Relaxed point defects in SrBa3Mg4Na8P8O32 (P-3)

Each is one defect in a periodic cell, named by the atoms that it adds and removes. Nearby atoms may have rearranged, and its site needn't be the most stable one. Unless it was free, the lattice is the bulk crystal's, which may come from another functional.

One interstitial Na atom (Ba3Mg4Na9O32P8Sr, net moment 0.8 μB), relaxed in r2SCAN with the lattice free:
57
Lattice="0.0018 -0.0882 7.1917 -10.6529 -0.002 -0.0018 -15.9823 -9.1734 -7.0773" pbc="T T T"
O -15.962 -7.699 -5.268
Na -18.52 -7.69 -4.931
Na -13.397 -7.691 -4.924
O -21.306 -7.503 -4.67
Mg -21.286 -9.193 -3.494
Mg -15.957 -9.189 -3.374
Na -15.965 -5.877 -2.568
O -11.902 -3.518 -2.556
O -9.376 -3.53 -2.559
O -17.347 -8.012 -2.461
O -14.584 -7.996 -2.456
O -22.776 -8.521 -2.166
O -19.813 -8.501 -2.163
Na -21.281 -6.177 -2.167
O -18.966 -6.129 -2.225
O -12.938 -6.134 -2.231
O -14.715 -3.852 -2.175
O -17.214 -3.83 -2.171
P -10.636 -2.988 -1.867
P -18.646 -7.57 -1.748
P -13.275 -7.569 -1.749
P -5.304 -3.031 -1.733
Na -15.963 -7.705 -0.553
O -10.635 -3.41 -0.399
O -18.458 -7.575 -0.23
O -13.46 -7.569 -0.23
O -5.298 -2.806 -0.221
Ba -21.287 -9.221 0.096
Ba -13.273 -4.6 0.059
Ba -7.999 -4.6 0.064
O -21.283 -6.38 0.305
O -15.963 -5.728 0.386
O -13.096 -1.613 0.372
O -8.155 -1.613 0.372
Sr -10.624 -1.065 0.544
P -21.289 -6.216 1.826
P -15.958 -6.233 1.833
P -13.341 -1.607 1.89
P -7.912 -1.61 1.891
Na -5.306 -2.999 2.232
O -6.679 -0.752 2.226
O -3.904 -0.723 2.228
O -11.886 -5.416 2.28
O -9.377 -5.436 2.289
O -7.655 -3.05 2.384
O -13.619 -3.044 2.382
O -17.213 -5.698 2.56
O -14.699 -5.7 2.553
Na -10.633 -3.44 2.604
O -12.112 -1.008 2.629
O -9.128 -0.987 2.63
Mg -18.614 -4.674 3.637
Mg -13.304 -4.672 3.636
O -5.291 -1.754 4.73
Na -7.986 -1.569 4.959
Na -2.618 -1.553 4.959
O -10.625 -1.521 5.208
